Relaxed structures: Fm-3m PbSe(100) on Fd-3m Si(100)

4 cells of PbSe(100) on 5 of Si(100), with [01-1] along [01-3]; the film is strained by −1.2% and −1.2% in the plane and +0.5% along its normal. The learned potential PET-MAD placed the film on the substrate, for up to three pairs of terminations. DFT then relaxed up to 6 Å on each side of the interface, with the rest of the substrate held and the rest of the film rigid, and the same atoms of each slab alone.

The interface (10 H, 32 Pb, 32 Se and 85 Si atoms), relaxed in r2SCAN+rVV10:
159
Lattice="3.8403 7.6806 0 -7.6806 3.8403 0 0 0 60.48" pbc="T T F"
H -1.918 1.659 6.508
H -5.758 5.5 6.508
H -1.918 5.5 6.508
H 1.923 5.5 6.508
H -1.918 9.34 6.508
H -5.766 3.691 7.658
H -1.926 3.691 7.658
H -5.766 7.531 7.658
H -1.926 7.531 7.658
H 1.915 7.531 7.658
Si -1.92 2.223 7.882
Si -5.761 6.063 7.882
Si -1.92 6.063 7.882
Si 1.92 6.063 7.882
Si -1.92 9.904 7.882
Si -0.001 1.895 9.173
Si -3.842 5.736 9.173
Si -0.001 5.736 9.173
Si -3.842 9.576 9.173
Si -0.001 9.576 9.173
Si -3.84 3.818 10.529
Si 0 3.818 10.529
Si -3.84 7.658 10.529
Si 0 7.658 10.529
Si -3.84 11.498 10.529
Si -5.761 3.842 11.886
Si -1.921 3.842 11.886
Si 1.92 3.842 11.886
Si -1.921 7.683 11.886
Si 1.92 7.683 11.886
Si -1.92 1.92 13.24
Si -5.76 5.76 13.24
Si -1.92 5.76 13.24
Si 1.92 5.76 13.24
Si -1.92 9.601 13.24
Si -3.84 1.92 14.598
Si 0 1.92 14.598
Si -3.84 5.76 14.598
Si 0 5.76 14.598
Si -3.84 9.601 14.598
Si 0 0 15.956
Si -3.84 3.84 15.956
Si 0 3.84 15.956
Si -3.84 7.681 15.956
Si 0 7.681 15.956
Si -5.76 3.84 17.313
Si -1.92 3.84 17.313
Si 1.92 3.84 17.313
Si -1.92 7.681 17.313
Si 1.92 7.681 17.313
Si -1.92 1.92 18.671
Si -5.76 5.76 18.671
Si -1.92 5.76 18.671
Si 1.92 5.76 18.671
Si -1.92 9.601 18.671
Si -3.84 1.92 20.029
Si 0 1.92 20.029
Si -3.84 5.76 20.029
Si 0 5.76 20.029
Si -3.84 9.601 20.029
Si 0 0 21.387
Si -3.84 3.84 21.387
Si 0 3.84 21.387
Si -3.84 7.681 21.387
Si 0 7.681 21.387
Si -5.76 3.84 22.744
Si -1.92 3.84 22.744
Si 1.92 3.84 22.744
Si -1.92 7.681 22.744
Si 1.92 7.681 22.744
Si -1.92 1.92 24.102
Si -5.76 5.76 24.102
Si -1.92 5.76 24.102
Si 1.92 5.76 24.102
Si -1.92 9.601 24.102
Si 0.013 1.975 25.442
Si -3.844 9.539 25.449
Si -3.845 1.926 25.508
Si -3.848 5.687 25.464
Si -0.002 5.826 25.456
Si -7.659 3.84 26.687
Si 0.037 3.93 26.796
Si -3.877 7.585 26.805
Si -3.866 3.82 26.928
Si 0.007 7.698 26.899
Si 2.033 7.652 28.126
Si -5.881 3.832 28.219
Si -1.853 3.833 28.195
Si 1.906 3.842 28.221
Si -1.987 7.673 28.199
Si -1.26 1.889 29.376
Si 2.65 5.772 29.39
Si -2.623 9.566 29.444
Si -2.035 5.743 29.54
Si -6.45 5.782 29.467
Pb -4.346 5.066 31.294
Se -2.428 1.854 31.391
Se -0.93 5.897 31.536
Pb 1.974 6.554 31.967
Pb -1.792 8.852 32.085
Pb 0.18 2.89 32.372
Se -6.851 3.851 32.52
Se -4.444 7.645 32.483
Se -0.01 2.881 35.36
Pb -6.715 3.81 35.441
Pb -4.728 7.633 35.433
Pb -2.89 1.891 35.53
Se -3.816 4.767 35.481
Pb -0.987 5.772 35.526
Se 1.915 6.703 35.508
Se -1.9 8.63 35.52
Se -2.871 1.9 38.482
Pb 0.009 2.86 38.482
Se -6.712 3.82 38.482
Pb -3.832 4.78 38.482
Se -0.951 5.74 38.482
Pb 1.929 6.7 38.482
Se -4.792 7.66 38.482
Pb -1.911 8.62 38.482
Pb -2.871 1.9 41.571
Se 0.009 2.86 41.571
Pb -6.712 3.82 41.571
Se -3.832 4.78 41.571
Pb -0.951 5.74 41.571
Se 1.929 6.7 41.571
Pb -4.792 7.66 41.571
Se -1.911 8.62 41.571
Se -2.871 1.9 44.661
Pb 0.009 2.86 44.661
Se -6.712 3.82 44.661
Pb -3.832 4.78 44.661
Se -0.951 5.74 44.661
Pb 1.929 6.7 44.661
Se -4.792 7.66 44.661
Pb -1.911 8.62 44.661
Pb -2.871 1.9 47.75
Se 0.009 2.86 47.75
Pb -6.712 3.82 47.75
Se -3.832 4.78 47.75
Pb -0.951 5.74 47.75
Se 1.929 6.7 47.75
Pb -4.792 7.66 47.75
Se -1.911 8.62 47.75
Se -2.868 1.893 50.946
Se -6.708 3.813 50.946
Se -0.948 5.733 50.946
Se -4.788 7.653 50.946
Pb 0.009 2.857 50.956
Pb -3.831 4.777 50.956
Pb 1.93 6.698 50.956
Pb -1.911 8.618 50.956
Pb -2.882 1.905 53.845
Pb -6.723 3.825 53.845
Pb -0.962 5.745 53.845
Pb -4.802 7.666 53.845
Se 0.01 2.852 53.866
Se -3.83 4.772 53.866
Se 1.93 6.693 53.866
Se -1.91 8.613 53.866

The strained slab of Fm-3m PbSe(100) alone (32 Pb and 32 Se atoms), relaxed in r2SCAN+rVV10:
64
Lattice="3.8403 7.6806 0 -7.6806 3.8403 0 0 0 34.56" pbc="T T F"
Se -2.856 1.906 6.529
Se -6.698 3.83 6.53
Se -0.945 5.751 6.529
Se -4.777 7.665 6.531
Pb -0.005 2.878 6.554
Pb -3.843 4.805 6.553
Pb 1.917 6.725 6.555
Pb -1.924 8.637 6.553
Pb -2.864 1.911 9.438
Pb -6.709 3.831 9.438
Se -3.824 4.787 9.449
Pb -0.946 5.749 9.438
Se 1.938 6.707 9.45
Pb -4.787 7.674 9.438
Se -1.901 8.626 9.449
Se 0.021 2.866 9.45
Se -2.868 1.913 12.648
Pb 0.012 2.873 12.648
Se -6.708 3.833 12.648
Pb -3.828 4.794 12.648
Se -0.948 5.754 12.648
Pb 1.932 6.714 12.648
Se -4.788 7.674 12.648
Pb -1.908 8.634 12.648
Pb -2.868 1.913 15.737
Se 0.012 2.873 15.737
Pb -6.708 3.833 15.737
Se -3.828 4.794 15.737
Pb -0.948 5.754 15.737
Se 1.932 6.714 15.737
Pb -4.788 7.674 15.737
Se -1.908 8.634 15.737
Se -2.868 1.913 18.826
Pb 0.012 2.873 18.826
Se -6.708 3.833 18.826
Pb -3.828 4.794 18.826
Se -0.948 5.754 18.826
Pb 1.932 6.714 18.826
Se -4.788 7.674 18.826
Pb -1.908 8.634 18.826
Pb -2.868 1.913 21.915
Se 0.012 2.873 21.915
Pb -6.708 3.833 21.915
Se -3.828 4.794 21.915
Pb -0.948 5.754 21.915
Se 1.932 6.714 21.915
Pb -4.788 7.674 21.915
Se -1.908 8.634 21.915
Se -2.864 1.906 25.112
Pb 0.013 2.871 25.121
Se -6.705 3.826 25.112
Pb -3.827 4.791 25.121
Se -0.944 5.747 25.112
Pb 1.933 6.711 25.121
Se -4.785 7.667 25.112
Pb -1.907 8.631 25.121
Pb -2.879 1.919 28.011
Se 0.014 2.866 28.031
Pb -6.719 3.839 28.011
Se -3.826 4.786 28.031
Pb -0.959 5.759 28.011
Se 1.934 6.706 28.031
Pb -4.799 7.679 28.011
Se -1.906 8.626 28.031
